Relaxed crystal structures

(KrF2)2·HF (Cm), relaxed in r2SCAN+rVV10:
{"group": "Cm", "cell": {"a": 7.449, "b": 4.53, "c": 7.468, "beta": 99.86}, "sites": [["H", "2a", 0, 0, 0], ["Kr", "2a", 0.2721, 0, 0.7004], ["Kr", "2a", 0.4501, 0, 0.2657], ["F", "2a", 0.0287, 0, 0.5681], ["F", "2a", 0.2004, 0, 0.1439], ["F", "2a", 0.5154, 0, 0.8278], ["F", "2a", 0.6918, 0, 0.3898], ["F", "2a", 0.8722, 0, 0.9759]]}

Sc3HO2S2 (P3m1), relaxed in r2SCAN+rVV10:
{"group": "P3m1", "cell": {"a": 3.509, "c": 9.789}, "sites": [["Sc", "1b", "1/3", "2/3", 0.137], ["Sc", "1c", "2/3", "1/3", 0.8632], ["Sc", "1b", "1/3", "2/3", 0.4999], ["H", "1c", "2/3", "1/3", 0.4965], ["O", "1c", "2/3", "1/3", 0.0833], ["O", "1b", "1/3", "2/3", 0.9168], ["S", "1a", 0, 0, 0.3202], ["S", "1a", 0, 0, 0.6794]]}

HI2O5F (P1), relaxed in r2SCAN+rVV10:
{"group": "P1", "cell": {"a": 5.716, "b": 6.011, "c": 4.586, "alpha": 87.52, "beta": 95.71, "gamma": 128.74}, "sites": [["I", "1a", 0.3333, 0.6667, 0], ["I", "1a", 0.6637, 0.3494, 0.4915], ["O", "1a", 0.2199, 0.3307, 0.8212], ["O", "1a", 0.6366, 0.8947, 0.777], ["O", "1a", 0.0606, 0.6781, 0.7515], ["O", "1a", 0.6766, 0.6176, 0.2905], ["O", "1a", 0.8696, 0.2965, 0.2739], ["F", "1a", 0.2962, 0.0412, 0.2486], ["H", "1a", 0.0114, 0.1561, 0.8551]]}

(ClO2F)2·HF (P1), relaxed in r2SCAN+rVV10:
{"group": "P1", "cell": {"a": 5.163, "b": 6.745, "c": 4.86, "alpha": 84.63, "beta": 99.27, "gamma": 121.08}, "sites": [["Cl", "1a", 0.3333, 0.6667, 0], ["Cl", "1a", 0.5969, 0.2307, 0.5401], ["O", "1a", 0.379, 0.6793, 0.7154], ["O", "1a", -0.3357, 0.393, 0.7467], ["O", "1a", 0.3236, -0.1401, 0.0855], ["O", "1a", 0.8012, 0.3157, 0.337], ["F", "1a", -0.0079, 0.1261, 0.8418], ["F", "1a", 0.6807, 0.7169, 0.1764], ["F", "1a", 0.2617, 0.2219, 0.3359], ["H", "1a", 0.077, 0.1306, 1.0304]]}

Sc3CHS2 (R3m), relaxed in r2SCAN+rVV10:
{"group": "R3m", "cell": {"a": 3.46, "c": 28.343}, "sites": [["C", "3a", 0, 0, 0], ["Sc", "3a", 0, 0, 0.7097], ["Sc", "3a", 0, 0, 0.2904], ["Sc", "3a", 0, 0, 0.1663], ["S", "3a", 0, 0, 0.4374], ["S", "3a", 0, 0, 0.5624], ["H", "3a", 0, 0, 0.8346]]}

Sc2HPO (P3m1), relaxed in r2SCAN+D4:
{"group": "P3m1", "cell": {"a": 3.573, "c": 6.011}, "sites": [["P", "1a", 0, 0, 0], ["Sc", "1b", "1/3", "2/3", 0.2568], ["Sc", "1c", "2/3", "1/3", 0.7159], ["O", "1b", "1/3", "2/3", 0.5953], ["H", "1c", "2/3", "1/3", 0.3546]]}

Sc2CHF (P3m1), relaxed in r2SCAN+D4:
{"group": "P3m1", "cell": {"a": 3.338, "c": 5.897}, "sites": [["C", "1a", 0, 0, 0], ["Sc", "1b", "1/3", "2/3", 0.2177], ["Sc", "1c", "2/3", "1/3", 0.7955], ["F", "1b", "1/3", "2/3", 0.6017], ["H", "1c", "2/3", "1/3", 0.3522]]}

Sc2CHF (P3m1), relaxed in r2SCAN+rVV10:
{"group": "P3m1", "cell": {"a": 3.342, "c": 5.887}, "sites": [["C", "1a", 0, 0, 0], ["Sc", "1b", "1/3", "2/3", 0.2177], ["Sc", "1c", "2/3", "1/3", 0.7946], ["F", "1b", "1/3", "2/3", 0.6018], ["H", "1c", "2/3", "1/3", 0.354]]}

Sc2CHF (P-3m1), relaxed in r2SCAN+rVV10:
{"group": "P-3m1", "cell": {"a": 3.336, "c": 11.783}, "sites": [["C", "2c", 0, 0, 0.2333], ["Sc", "2d", "1/3", "2/3", 0.8714], ["Sc", "2d", "1/3", "2/3", 0.3402], ["H", "2d", "1/3", "2/3", 0.0512], ["F", "2d", "1/3", "2/3", 0.5701]]}

Sc2CHF (R-3m), relaxed in r2SCAN+rVV10:
{"group": "R-3m", "cell": {"a": 3.304, "c": 37.565}, "sites": [["C", "6c", 0, 0, 0.0736], ["Sc", "6c", 0, 0, 0.7073], ["Sc", "6c", 0, 0, 0.4406], ["H", "6c", 0, 0, 0.3494], ["F", "6c", 0, 0, 0.8033]]}
